Relaxed structures: P63/mmc Mg(0001) on Fm-3m LuS(100)

5 cells of Mg(0001) on 3 of LuS(100), with [1-100] along [001]; the film is strained by +2.0% and −1.9% in the plane and +0.1% along its normal. The learned potential PET-MAD placed the film on the substrate, for up to three pairs of terminations. DFT then relaxed up to 6 Å on each side of the interface, with the rest of the substrate held and the rest of the film rigid, and the same atoms of each slab alone.

The interface (Lu15Mg25S15), relaxed in r2SCAN+rVV10:
55
Lattice="3.7756 3.7756 0 -7.5511 3.7756 0 0 0 38.4" pbc="T T F"
S -1.885 1.886 7.043
S -5.661 5.662 7.043
S -1.885 5.662 7.043
Lu -3.773 3.772 7.364
Lu 0.002 3.773 7.364
Lu -3.773 7.548 7.364
S 0 0.001 9.927
Lu -1.887 1.887 9.867
Lu 1.888 1.888 9.867
S -3.776 3.776 9.927
S 0 3.776 9.927
Lu -1.887 5.663 9.867
Lu 0 0 12.563
S -1.888 1.888 12.563
S 1.888 1.888 12.563
Lu -3.776 3.776 12.563
Lu 0 3.776 12.563
S -1.888 5.663 12.563
Lu -1.89 1.889 15.246
Lu -5.663 5.66 15.236
Lu -1.894 5.668 15.237
S -3.778 3.775 15.257
S -0.004 3.776 15.285
S 3.771 3.777 15.254
Lu 0.003 0.012 17.941
S -1.886 1.897 17.893
S 1.888 1.898 17.881
Lu -3.774 3.783 17.947
S -1.888 5.669 17.884
Lu 0.003 3.786 18.023
Mg -5.375 5.325 20.695
Mg -2.291 6.022 20.721
Mg -0.829 0.762 21.07
Mg -3.083 3.025 21.1
Mg -0.073 3.774 21.248
Mg -6.609 4.016 23.602
Mg -3.619 4.807 23.605
Mg -1.376 2.481 23.709
Mg 1.693 3.225 23.685
Mg -0.635 5.556 23.682
Mg -0.806 0.778 26.255
Mg -3.071 3.043 26.255
Mg -0.051 3.798 26.255
Mg -5.336 5.308 26.255
Mg -2.316 6.063 26.255
Mg -1.347 2.499 28.85
Mg 1.674 3.254 28.85
Mg -6.633 4.009 28.85
Mg -3.612 4.764 28.85
Mg -0.592 5.519 28.85
Mg -0.807 0.777 31.466
Mg -3.072 3.042 31.466
Mg -0.052 3.797 31.466
Mg -5.337 5.307 31.466
Mg -2.317 6.062 31.466

The strained slab of P63/mmc Mg(0001) alone (Mg25), relaxed in r2SCAN+rVV10:
25
Lattice="3.7756 3.7756 0 -7.5511 3.7756 0 0 0 24" pbc="T T F"
Mg -0.803 0.784 6.741
Mg -3.068 3.049 6.743
Mg -0.048 3.804 6.742
Mg -5.334 5.314 6.741
Mg -2.313 6.07 6.743
Mg -1.349 2.514 9.406
Mg 1.671 3.269 9.405
Mg -6.635 4.025 9.406
Mg -3.615 4.779 9.406
Mg -0.594 5.535 9.406
Mg -0.802 0.789 11.998
Mg -3.067 3.055 11.998
Mg -0.047 3.81 11.998
Mg -5.332 5.32 11.998
Mg -2.312 6.075 11.998
Mg -1.343 2.511 14.592
Mg 1.678 3.266 14.592
Mg -6.629 4.021 14.592
Mg -3.608 4.776 14.592
Mg -0.588 5.531 14.592
Mg -0.803 0.788 17.209
Mg -3.068 3.054 17.209
Mg -0.048 3.809 17.209
Mg -5.333 5.319 17.209
Mg -2.313 6.074 17.209
